Relaxed structures: Fm-3m Ag(100) on Fm-3m NaI(100)

5 cells of Ag(100) on 2 of NaI(100), with [031] along [001]; the film is strained by −1.1% and −1.1% in the plane and +1.6% along its normal. The learned potential PET-MAD placed the film on the substrate, for up to three pairs of terminations. DFT then relaxed up to 6 Å on each side of the interface, with the rest of the substrate held and the rest of the film rigid, and the same atoms of each slab alone.

The interface (Ag30I12Na12), relaxed in r2SCAN+rVV10:
54
Lattice="4.512 4.512 0 -4.512 4.512 0 0 0 43.2" pbc="T T F"
I -4.506 4.511 7.004
I 0.006 4.511 7.004
Na -2.249 2.256 7.177
Na -2.249 6.768 7.177
Na -4.5 4.517 10.214
Na 0.012 4.517 10.214
I -2.253 2.257 10.28
I -2.253 6.769 10.28
I 0 0 13.437
Na -2.256 2.256 13.437
Na 2.256 2.256 13.437
I 0 4.512 13.437
Na 0 0 16.627
I -2.256 2.256 16.627
I 2.256 2.256 16.627
Na 0 4.512 16.627
I 0.006 0.006 19.794
Na -2.25 2.262 19.781
Na 2.262 2.262 19.781
I 0.006 4.518 19.832
Na 0.009 0.01 22.952
I -2.246 2.266 22.953
I 2.265 2.265 22.953
Na 0.011 4.522 23.078
Ag 0.902 2.712 25.908
Ag -1.794 3.639 25.908
Ag 1.829 5.408 25.908
Ag -0.867 6.334 25.909
Ag -4.495 4.523 26.035
Ag 0.018 4.523 27.929
Ag -0.892 1.831 27.979
Ag 2.71 3.614 27.979
Ag -2.675 5.433 27.979
Ag 0.927 7.216 27.979
Ag 0.915 2.72 30.046
Ag -1.786 3.625 30.046
Ag 1.821 5.421 30.046
Ag -0.88 6.326 30.046
Ag -4.495 4.523 30.05
Ag -0.885 1.816 32.119
Ag 2.725 3.621 32.119
Ag 0.017 4.523 32.119
Ag -2.69 5.426 32.119
Ag 0.92 7.23 32.119
Ag 0.917 2.717 34.2
Ag -1.79 3.619 34.2
Ag -4.497 4.521 34.2
Ag 1.82 5.424 34.2
Ag -0.887 6.326 34.2
Ag -0.888 1.816 36.242
Ag 2.722 3.62 36.242
Ag 0.015 4.523 36.242
Ag -2.693 5.425 36.242
Ag 0.917 7.23 36.242

The strained slab of Fm-3m Ag(100) alone (Ag30), relaxed in r2SCAN+rVV10:
30
Lattice="4.512 4.512 0 -4.512 4.512 0 0 0 24" pbc="T T F"
Ag 0.915 2.713 6.839
Ag -1.792 3.616 6.839
Ag -4.5 4.518 6.839
Ag 1.817 5.42 6.839
Ag -0.89 6.323 6.839
Ag -0.89 1.81 8.882
Ag 2.72 3.615 8.882
Ag 0.013 4.517 8.882
Ag -2.694 5.42 8.882
Ag 0.915 7.224 8.882
Ag 0.916 2.712 10.963
Ag -1.791 3.615 10.963
Ag -4.498 4.517 10.963
Ag 1.818 5.419 10.963
Ag -0.889 6.322 10.963
Ag -0.887 1.811 13.037
Ag 2.722 3.615 13.037
Ag 0.015 4.518 13.037
Ag -2.692 5.42 13.037
Ag 0.917 7.225 13.037
Ag 0.915 2.711 15.119
Ag -1.792 3.614 15.119
Ag -4.499 4.516 15.119
Ag 1.817 5.419 15.119
Ag -0.89 6.321 15.119
Ag -0.89 1.81 17.161
Ag 2.72 3.615 17.161
Ag 0.012 4.518 17.161
Ag -2.695 5.42 17.161
Ag 0.915 7.225 17.161
